Relaxed structures from a DFT study of these cases:
- the reaction Ti(HCOO)2* + HCOOH(g) → Ti(HCOO)3* + H* (on O) at a top Ti atom (originally bonded to 5 O) on bare rutile TiO2(110)
- a top Ti atom (originally bonded to 5 O) carrying 2 HCOO (the surface has 2 H on its O atoms) on bare rutile TiO2(110)
- a top Ti atom (originally bonded to 5 O) carrying 3 HCOO (the surface has 3 H on its O atoms) on bare rutile TiO2(110)

They can include metastable forms and reference structures, such as a clean host or a free molecule. Learned potentials proposed many of the starting structures, and made any amorphous part.

A slab (C3H18O84Ti36), relaxed in r2SCAN+rVV10 with the first 54 atoms held:
141
Lattice="10.9719 0 0 3.3121 10.4601 0 0 0 30" pbc="T T F"
H 0.693 0.504 6
H 3.074 2.247 6
H 5.455 3.991 6
H 7.835 5.734 6
H 10.216 7.477 6
H 12.597 9.221 6
H 6.201 1.511 6.433
O 2.484 1.582 6.391
O 4.865 3.325 6.391
H 8.581 3.255 6.433
H 10.962 4.998 6.433
O 7.245 5.068 6.391
H 2.371 6.741 6.433
O 9.626 6.812 6.391
H 4.751 8.485 6.433
O 12.007 8.555 6.391
H 7.132 10.228 6.433
O 3.415 10.299 6.391
O 6.676 0.872 7.001
O 9.057 2.615 7.001
O 11.438 4.358 7.001
O 2.846 6.102 7.001
O 5.227 7.845 7.001
O 7.608 9.588 7.001
Ti 0 0 8.27
Ti 5.486 0 8.27
O 9.032 0.152 8.27
O 4.321 1.591 8.27
Ti 2.381 1.743 8.27
Ti 7.867 1.743 8.27
O 11.413 1.895 8.27
O 6.701 3.335 8.27
Ti 4.761 3.487 8.27
Ti 10.247 3.487 8.27
O 2.821 3.639 8.27
O 9.082 5.078 8.27
Ti 1.656 5.23 8.27
Ti 7.142 5.23 8.27
O 5.202 5.382 8.27
O 11.463 6.821 8.27
Ti 4.037 6.973 8.27
Ti 9.523 6.973 8.27
O 7.583 7.125 8.27
O 2.871 8.565 8.27
Ti 6.417 8.717 8.27
Ti 11.903 8.717 8.27
O 9.963 8.869 8.27
O 5.252 10.308 8.27
O 6.676 0.872 9.538
O 9.057 2.615 9.538
O 11.438 4.358 9.538
O 2.846 6.102 9.538
O 5.227 7.845 9.538
O 7.608 9.588 9.538
O 2.4 1.74 10.301
O 4.778 3.457 10.3
O 7.141 5.201 10.29
O 9.545 6.951 10.281
O 11.95 8.719 10.29
O 3.351 10.437 10.297
Ti 8.315 6.056 11.426
Ti 10.754 7.863 11.409
O 8.648 0.713 11.514
O 11.005 2.462 11.534
Ti 5.866 4.283 11.491
O 9.494 4.509 11.53
O 4.798 5.928 11.522
O 11.897 6.261 11.534
O 7.205 7.674 11.519
O 9.577 9.404 11.505
Ti 13.215 9.629 11.498
Ti 6.702 0.839 11.615
Ti 1.246 0.943 11.59
O 4.768 1.008 11.566
Ti 9.056 2.597 11.557
O 7.132 2.755 11.569
O 2.416 4.201 11.553
Ti 2.859 6.066 11.579
O 3.305 7.993 11.58
Ti 7.593 9.566 11.561
O 5.69 9.716 11.572
Ti 3.534 2.538 11.651
Ti 11.443 4.363 11.651
Ti 5.236 7.824 11.658
O 2.404 1.694 12.808
O 7.17 5.226 12.817
O 9.546 6.959 12.818
O 11.91 8.692 12.813
O 10.949 0.042 12.878
O 4.753 3.514 12.879
O 6.764 0.786 13.503
O 9.098 2.616 13.52
O 11.414 4.389 13.511
O 2.864 6.078 13.529
O 5.297 7.762 13.519
O 7.674 9.546 13.51
H 2.363 0.459 14.194
Ti 7.103 5.193 14.599
Ti 9.54 6.977 14.591
Ti 11.929 8.727 14.589
O 5.259 10.2 14.716
Ti 8.795 10.441 14.711
Ti 10.97 0.018 14.818
Ti 4.694 3.365 14.827
O 9.033 0.109 14.856
O 4.594 1.601 14.856
Ti 7.946 1.806 14.91
O 6.738 3.344 14.907
Ti 10.187 3.533 14.86
Ti 1.725 5.334 14.876
O 5.289 5.395 14.911
O 7.648 7.058 14.946
O 2.871 8.59 14.889
Ti 6.417 8.6 14.95
O 10.032 8.815 14.923
O 11.457 1.905 15.039
O 2.798 3.61 15.035
O 9.102 5.109 14.978
O 11.455 6.832 14.965
Ti 4.07 6.95 14.97
O 9.068 2.613 16.029
O 2.868 6.115 16.048
O 7.689 9.542 16.049
O 6.751 0.808 16.14
O 11.538 4.238 16.089
O 5.245 7.884 16.07
Ti 1.659 2.71 16.278
H 6.295 1.358 16.789
O 10.86 0.046 16.862
O 4.772 3.588 16.884
O 2.749 1.243 16.962
H 7.548 9.872 17.019
C 10.79 0.925 17.764
O 11.363 2.04 17.777
O 2.707 3.74 17.767
C 3.942 3.948 17.766
C 3.117 0.872 18.134
O 7.259 10.445 18.339
H 10.176 0.676 18.641
H 4.354 4.48 18.636
H 2.653 1.393 18.985

A slab (C3H18O84Ti36), relaxed in r2SCAN+rVV10 with the first 54 atoms held:
141
Lattice="10.9719 0 0 3.3121 10.4601 0 0 0 30" pbc="T T F"
H 0.693 0.504 6
H 3.074 2.247 6
H 5.455 3.991 6
H 7.835 5.734 6
H 10.216 7.477 6
H 12.597 9.221 6
H 6.201 1.511 6.433
O 2.484 1.582 6.391
O 4.865 3.325 6.391
H 8.581 3.255 6.433
H 10.962 4.998 6.433
O 7.245 5.068 6.391
H 2.371 6.741 6.433
O 9.626 6.812 6.391
H 4.751 8.485 6.433
O 12.007 8.555 6.391
H 7.132 10.228 6.433
O 3.415 10.299 6.391
O 6.676 0.872 7.001
O 9.057 2.615 7.001
O 11.438 4.358 7.001
O 2.846 6.102 7.001
O 5.227 7.845 7.001
O 7.608 9.588 7.001
Ti 0 0 8.27
Ti 5.486 0 8.27
O 9.032 0.152 8.27
O 4.321 1.591 8.27
Ti 2.381 1.743 8.27
Ti 7.867 1.743 8.27
O 11.413 1.895 8.27
O 6.701 3.335 8.27
Ti 4.761 3.487 8.27
Ti 10.247 3.487 8.27
O 2.821 3.639 8.27
O 9.082 5.078 8.27
Ti 1.656 5.23 8.27
Ti 7.142 5.23 8.27
O 5.202 5.382 8.27
O 11.463 6.821 8.27
Ti 4.037 6.973 8.27
Ti 9.523 6.973 8.27
O 7.583 7.125 8.27
O 2.871 8.565 8.27
Ti 6.417 8.717 8.27
Ti 11.903 8.717 8.27
O 9.963 8.869 8.27
O 5.252 10.308 8.27
O 6.676 0.872 9.538
O 9.057 2.615 9.538
O 11.438 4.358 9.538
O 2.846 6.102 9.538
O 5.227 7.845 9.538
O 7.608 9.588 9.538
O 2.403 1.739 10.303
O 4.779 3.455 10.302
O 7.141 5.199 10.29
O 9.546 6.948 10.28
O 11.952 8.716 10.288
O 3.354 10.436 10.296
Ti 8.316 6.051 11.423
Ti 10.754 7.86 11.406
O 8.649 0.712 11.511
O 11.005 2.459 11.532
Ti 5.863 4.281 11.496
O 9.495 4.507 11.534
O 4.799 5.928 11.521
O 11.896 6.259 11.536
O 7.205 7.672 11.515
O 9.579 9.403 11.502
Ti 13.215 9.628 11.494
Ti 6.7 0.842 11.619
Ti 1.254 0.94 11.586
O 4.768 1.005 11.57
Ti 9.059 2.592 11.557
O 7.134 2.755 11.571
O 2.417 4.2 11.552
Ti 2.86 6.063 11.575
O 3.306 7.992 11.58
Ti 7.6 9.56 11.561
O 5.693 9.716 11.576
Ti 3.539 2.538 11.66
Ti 11.445 4.357 11.653
Ti 5.238 7.824 11.657
O 2.403 1.693 12.811
O 7.173 5.229 12.815
O 9.547 6.965 12.82
O 11.91 8.694 12.807
O 10.945 0.043 12.879
O 4.754 3.515 12.882
O 6.762 0.793 13.503
O 9.099 2.602 13.525
O 11.417 4.376 13.512
O 2.865 6.072 13.525
O 5.3 7.761 13.517
O 7.686 9.532 13.513
H 2.361 0.455 14.205
Ti 7.101 5.209 14.596
Ti 9.544 6.977 14.592
Ti 11.95 8.709 14.578
O 5.257 10.194 14.723
Ti 8.792 10.436 14.721
Ti 10.959 0.04 14.812
O 4.613 1.602 14.848
Ti 4.704 3.365 14.847
O 9.033 0.093 14.879
Ti 7.922 1.825 14.908
O 6.741 3.348 14.899
Ti 10.181 3.527 14.867
Ti 1.727 5.322 14.867
O 5.291 5.397 14.894
O 7.652 7.056 14.949
O 2.876 8.581 14.883
Ti 6.411 8.601 14.949
O 11.457 1.895 15.044
O 2.797 3.595 15.032
O 9.108 5.107 14.976
O 11.461 6.821 14.955
Ti 4.064 6.953 14.966
O 10.047 8.807 14.959
O 9.071 2.597 16.031
O 2.869 6.105 16.042
O 6.734 0.813 16.139
O 11.538 4.232 16.088
O 5.247 7.874 16.07
O 7.69 9.534 16.051
Ti 1.669 2.711 16.286
H 7.147 0.219 16.773
O 10.856 0.028 16.875
O 4.75 3.66 16.872
O 2.783 1.259 16.961
H 7.527 9.861 17.027
C 10.825 0.899 17.785
O 11.389 2.019 17.785
O 2.689 3.754 17.768
C 3.919 3.998 17.757
C 3.162 0.889 18.129
O 7.238 10.404 18.333
H 4.321 4.544 18.622
H 10.253 0.641 18.688
H 2.768 1.464 18.981

A slab (C3H18O84Ti36), relaxed in r2SCAN+rVV10 with the first 54 atoms held:
141
Lattice="10.9719 0 0 3.3121 10.4601 0 0 0 30" pbc="T T F"
H 0.693 0.504 6
H 3.074 2.247 6
H 5.455 3.991 6
H 7.835 5.734 6
H 10.216 7.477 6
H 12.597 9.221 6
H 6.201 1.511 6.433
O 2.484 1.582 6.391
O 4.865 3.325 6.391
H 8.581 3.255 6.433
H 10.962 4.998 6.433
O 7.245 5.068 6.391
H 2.371 6.741 6.433
O 9.626 6.812 6.391
H 4.751 8.485 6.433
O 12.007 8.555 6.391
H 7.132 10.228 6.433
O 3.415 10.299 6.391
O 6.676 0.872 7.001
O 9.057 2.615 7.001
O 11.438 4.358 7.001
O 2.846 6.102 7.001
O 5.227 7.845 7.001
O 7.608 9.588 7.001
Ti 0 0 8.27
Ti 5.486 0 8.27
O 9.032 0.152 8.27
O 4.321 1.591 8.27
Ti 2.381 1.743 8.27
Ti 7.867 1.743 8.27
O 11.413 1.895 8.27
O 6.701 3.335 8.27
Ti 4.761 3.487 8.27
Ti 10.247 3.487 8.27
O 2.821 3.639 8.27
O 9.082 5.078 8.27
Ti 1.656 5.23 8.27
Ti 7.142 5.23 8.27
O 5.202 5.382 8.27
O 11.463 6.821 8.27
Ti 4.037 6.973 8.27
Ti 9.523 6.973 8.27
O 7.583 7.125 8.27
O 2.871 8.565 8.27
Ti 6.417 8.717 8.27
Ti 11.903 8.717 8.27
O 9.963 8.869 8.27
O 5.252 10.308 8.27
O 6.676 0.872 9.538
O 9.057 2.615 9.538
O 11.438 4.358 9.538
O 2.846 6.102 9.538
O 5.227 7.845 9.538
O 7.608 9.588 9.538
O 2.405 1.73 10.295
O 4.787 3.46 10.292
O 7.146 5.203 10.289
O 9.55 6.953 10.283
O 11.945 8.717 10.288
O 3.347 10.44 10.292
Ti 8.326 6.056 11.427
Ti 10.76 7.865 11.428
O 8.646 0.713 11.521
O 11.003 2.461 11.54
O 2.419 4.21 11.541
Ti 5.88 4.271 11.494
O 9.499 4.506 11.535
O 4.797 5.927 11.521
O 11.895 6.26 11.535
O 7.206 7.677 11.513
O 9.567 9.404 11.513
Ti 7.604 9.576 11.517
Ti 13.218 9.633 11.492
Ti 6.697 0.847 11.635
Ti 1.277 0.915 11.634
O 4.764 0.999 11.572
Ti 3.518 2.551 11.631
Ti 9.075 2.585 11.554
O 7.134 2.752 11.571
Ti 2.849 6.075 11.554
Ti 5.244 7.801 11.635
O 3.311 7.987 11.571
O 5.696 9.715 11.572
Ti 11.442 4.348 11.654
O 2.398 1.735 12.794
O 7.174 5.226 12.814
O 9.538 6.969 12.822
O 11.914 8.695 12.813
O 10.965 0.019 12.871
O 4.76 3.51 12.872
O 6.751 0.783 13.512
O 9.097 2.611 13.529
O 11.422 4.392 13.516
O 2.85 6.072 13.529
O 5.301 7.755 13.512
O 7.656 9.536 13.53
Ti 7.102 5.207 14.6
Ti 9.506 7.01 14.601
Ti 11.952 8.757 14.6
Ti 0.133 0.019 14.815
Ti 5.49 0.005 14.773
Ti 4.717 3.375 14.813
Ti 6.423 8.724 14.771
O 9.009 0.099 14.882
O 4.605 1.603 14.871
Ti 7.978 1.772 14.9
O 6.738 3.347 14.91
Ti 10.168 3.533 14.885
Ti 12.62 5.329 14.884
O 5.273 5.397 14.883
Ti 3.989 6.884 14.901
O 7.62 7.059 14.942
O 2.861 8.543 14.911
O 10.028 8.823 14.942
O 5.167 10.051 14.871
O 11.455 1.913 15.028
O 2.805 3.613 15.028
O 9.101 5.115 14.976
O 11.434 6.824 14.977
O 9.066 2.612 16.041
O 2.859 6.101 16.041
O 7.661 9.527 16.04
O 11.542 4.229 16.091
O 6.734 0.822 16.167
Ti 1.699 2.688 16.239
O 5.269 7.783 16.167
H 6.28 1.441 16.754
H 4.818 8.402 16.756
O 10.877 0.026 16.881
O 4.781 3.592 16.881
O 2.766 1.229 16.954
H 7.458 9.799 17.012
C 10.799 0.929 17.761
O 11.379 2.039 17.758
O 2.71 3.722 17.758
C 3.944 3.935 17.763
C 3.056 0.822 18.136
O 7.081 10.302 18.359
H 10.172 0.703 18.636
H 4.35 4.457 18.642
H 2.633 1.396 18.974

A slab (C3H18O84Ti36), relaxed in r2SCAN+rVV10 with the first 54 atoms held:
141
Lattice="10.9719 0 0 3.3121 10.4601 0 0 0 30" pbc="T T F"
H 0.693 0.504 6
H 3.074 2.247 6
H 5.455 3.991 6
H 7.835 5.734 6
H 10.216 7.477 6
H 12.597 9.221 6
H 6.201 1.511 6.433
O 2.484 1.582 6.391
O 4.865 3.325 6.391
H 8.581 3.255 6.433
H 10.962 4.998 6.433
O 7.245 5.068 6.391
H 2.371 6.741 6.433
O 9.626 6.812 6.391
H 4.751 8.485 6.433
O 12.007 8.555 6.391
H 7.132 10.228 6.433
O 3.415 10.299 6.391
O 6.676 0.872 7.001
O 9.057 2.615 7.001
O 11.438 4.358 7.001
O 2.846 6.102 7.001
O 5.227 7.845 7.001
O 7.608 9.588 7.001
Ti 0 0 8.27
Ti 5.486 0 8.27
O 9.032 0.152 8.27
O 4.321 1.591 8.27
Ti 2.381 1.743 8.27
Ti 7.867 1.743 8.27
O 11.413 1.895 8.27
O 6.701 3.335 8.27
Ti 4.761 3.487 8.27
Ti 10.247 3.487 8.27
O 2.821 3.639 8.27
O 9.082 5.078 8.27
Ti 1.656 5.23 8.27
Ti 7.142 5.23 8.27
O 5.202 5.382 8.27
O 11.463 6.821 8.27
Ti 4.037 6.973 8.27
Ti 9.523 6.973 8.27
O 7.583 7.125 8.27
O 2.871 8.565 8.27
Ti 6.417 8.717 8.27
Ti 11.903 8.717 8.27
O 9.963 8.869 8.27
O 5.252 10.308 8.27
O 6.676 0.872 9.538
O 9.057 2.615 9.538
O 11.438 4.358 9.538
O 2.846 6.102 9.538
O 5.227 7.845 9.538
O 7.608 9.588 9.538
O 2.411 1.722 10.295
O 4.789 3.446 10.298
O 7.151 5.191 10.29
O 9.553 6.944 10.285
O 11.955 8.706 10.292
O 3.356 10.425 10.294
Ti 8.32 6.052 11.431
Ti 10.762 7.852 11.42
O 8.655 0.71 11.495
O 11.01 2.455 11.507
Ti 9.067 2.575 11.521
O 2.413 4.189 11.522
Ti 5.879 4.271 11.492
O 9.501 4.5 11.548
O 4.8 5.917 11.504
O 11.896 6.25 11.549
O 7.211 7.668 11.511
O 9.586 9.404 11.503
Ti 13.223 9.608 11.496
Ti 6.705 0.824 11.646
Ti 1.261 0.922 11.584
O 4.779 1.003 11.591
Ti 3.539 2.531 11.641
O 7.144 2.755 11.588
Ti 11.454 4.354 11.591
Ti 2.879 6.054 11.593
O 3.304 7.981 11.597
Ti 7.61 9.558 11.594
O 5.695 9.711 11.591
Ti 5.253 7.813 11.673
O 2.393 1.714 12.801
O 7.158 5.24 12.815
O 9.547 6.965 12.823
O 11.899 8.714 12.82
O 10.943 0.056 12.867
O 4.738 3.514 12.874
O 6.82 0.778 13.525
O 9.14 2.551 13.529
O 11.45 4.332 13.501
O 2.889 6.013 13.524
O 5.314 7.713 13.512
O 7.709 9.512 13.515
H 2.39 0.461 14.158
Ti 7.098 5.186 14.601
Ti 9.561 6.948 14.598
Ti 11.962 8.709 14.6
O 5.28 10.177 14.636
Ti 10.264 3.532 14.739
Ti 0.016 0.047 14.8
O 4.577 1.569 14.834
Ti 7.886 1.765 14.817
Ti 4.67 3.315 14.811
O 6.754 3.309 14.831
O 2.88 8.551 14.823
O 9.126 5.072 14.921
Ti 1.784 5.326 14.899
O 11.481 6.812 14.943
Ti 8.753 10.35 14.892
O 9.077 0.089 14.958
O 5.299 5.356 14.952
Ti 4.118 6.972 14.98
O 7.673 7.031 14.98
Ti 6.484 8.628 14.963
O 10.047 8.792 14.982
O 11.433 1.892 15.14
O 2.794 3.579 15.176
O 9.041 2.629 16.045
O 7.634 9.566 16.049
O 11.509 4.266 16.076
O 2.886 6.12 16.062
O 5.259 7.875 16.068
O 6.76 0.854 16.16
Ti 1.598 2.778 16.468
H 6.306 1.465 16.758
O 3.643 10.18 16.811
O 4.978 3.4 16.873
O 2.16 0.969 17.117
H 9.095 2.895 17.058
C 1.388 0.013 17.413
O 2.945 3.468 17.833
C 4.191 3.617 17.828
O 11.37 2.607 18.043
H 4.988 9.85 18.268
O 9.301 3.372 18.394
C 10.484 3.221 18.723
H 4.642 3.964 18.768
H 10.814 3.617 19.697
